Relaxed structures: Fm-3m CoSi2(110) on Pnma Ir2Si(010)

2 cells of CoSi2(110) on 1 of Ir2Si(010), with [001] along [100]; the film is strained by +1.8% and −0.8% in the plane and −0.1% along its normal. The learned potential PET-MAD placed the film on the substrate, for up to three pairs of terminations. DFT then relaxed up to 6 Å on each side of the interface, with the rest of the substrate held and the rest of the film rigid, and the same atoms of each slab alone.

The interface (14 Co, 24 Ir and 40 Si atoms), relaxed in r2SCAN+rVV10:
78
Lattice="5.2647 0 0 0 7.6457 0 0 0 38.4" pbc="T T F"
Si 3.662 4.52 7.621
Si 1.029 6.944 7.618
Ir 0.088 1.531 7.731
Ir 2.719 2.288 7.73
Ir 0.838 4.392 7.706
Ir 3.469 7.077 7.706
Si 4.168 0.748 9.618
Si 1.532 3.071 9.618
Ir 1.758 0.502 9.673
Ir 4.388 3.322 9.678
Ir 2.515 5.404 9.652
Ir 5.148 6.066 9.655
Ir 0.116 1.551 11.608
Ir 2.747 2.275 11.608
Ir 0.857 4.373 11.636
Si 3.695 4.596 11.638
Si 1.063 6.875 11.638
Ir 3.487 7.098 11.636
Ir 1.767 0.574 13.6
Si 4.169 0.791 13.611
Si 1.531 3.053 13.644
Ir 4.397 3.267 13.615
Ir 2.504 5.351 13.624
Ir 5.14 6.101 13.603
Ir 0.091 1.544 15.587
Ir 2.725 2.311 15.636
Ir 0.849 4.41 15.647
Si 3.733 4.59 15.63
Si 1.101 6.841 15.579
Ir 3.515 7.052 15.572
Ir 1.756 0.546 17.475
Si 4.19 0.712 17.543
Ir 4.46 3.256 17.636
Si 1.561 3.08 17.669
Ir 2.552 5.433 17.651
Ir 5.164 6.143 17.798
Co 3.152 7.362 19.496
Co 2.781 3.602 19.599
Si 1.678 1.542 19.685
Si 4.217 1.847 19.705
Si 4.189 5.335 19.747
Si 1.467 5.619 19.702
Co 0.301 1.627 21.446
Si 1.587 3.557 21.519
Co 0.282 5.455 21.547
Si 1.649 7.377 21.494
Si 4.242 7.372 21.522
Si 4.215 3.558 21.559
Si 1.602 1.64 23.381
Si 4.231 1.631 23.371
Co 2.911 3.542 23.387
Si 1.625 5.463 23.41
Si 4.202 5.467 23.411
Co 2.911 7.38 23.372
Co 0.279 1.638 25.26
Si 4.239 3.549 25.259
Si 1.582 3.55 25.26
Co 0.279 5.461 25.26
Si 1.582 7.373 25.26
Si 4.239 7.372 25.259
Si 1.611 1.636 27.108
Si 4.21 1.637 27.106
Co 2.909 3.545 27.141
Si 1.611 5.459 27.108
Si 4.21 5.46 27.106
Co 2.909 7.368 27.141
Co 0.274 1.636 28.978
Si 1.585 3.549 29.004
Si 4.23 3.549 29.008
Co 0.274 5.458 28.978
Si 1.585 7.372 29.004
Si 4.23 7.372 29.008
Si 1.653 1.642 30.777
Si 4.155 1.643 30.774
Co 2.903 3.553 30.836
Si 1.653 5.464 30.777
Si 4.155 5.466 30.774
Co 2.903 7.376 30.836

The strained slab of Fm-3m CoSi2(110) alone (14 Co and 28 Si atoms), relaxed in r2SCAN+rVV10:
42
Lattice="5.2647 0 0 0 7.6457 0 0 0 25.6" pbc="T T F"
Co 2.923 3.57 7.16
Co 2.923 7.392 7.16
Si 1.64 1.658 7.274
Si 4.206 1.658 7.275
Si 1.64 5.481 7.274
Si 4.206 5.481 7.275
Si 1.61 3.569 9.049
Si 4.237 3.569 9.048
Si 1.61 7.392 9.049
Si 4.237 7.392 9.048
Co 0.291 1.658 9.064
Co 0.291 5.481 9.064
Si 1.631 1.658 10.941
Si 4.218 1.658 10.942
Co 2.924 3.57 10.918
Si 1.631 5.481 10.941
Si 4.218 5.481 10.942
Co 2.924 7.392 10.918
Co 0.292 1.657 12.8
Si 1.596 3.57 12.8
Si 4.253 3.568 12.8
Co 0.292 5.48 12.8
Si 1.596 7.393 12.8
Si 4.253 7.391 12.8
Si 1.625 1.655 14.648
Si 4.224 1.657 14.647
Si 1.625 5.478 14.648
Si 4.224 5.479 14.647
Co 2.923 3.565 14.682
Co 2.923 7.388 14.682
Co 0.288 1.655 16.519
Si 1.599 3.569 16.545
Si 4.244 3.569 16.549
Co 0.288 5.478 16.519
Si 1.599 7.392 16.545
Si 4.244 7.392 16.549
Si 1.667 1.661 18.317
Si 4.169 1.663 18.315
Si 1.667 5.484 18.317
Si 4.169 5.486 18.315
Co 2.916 3.573 18.377
Co 2.916 7.395 18.377
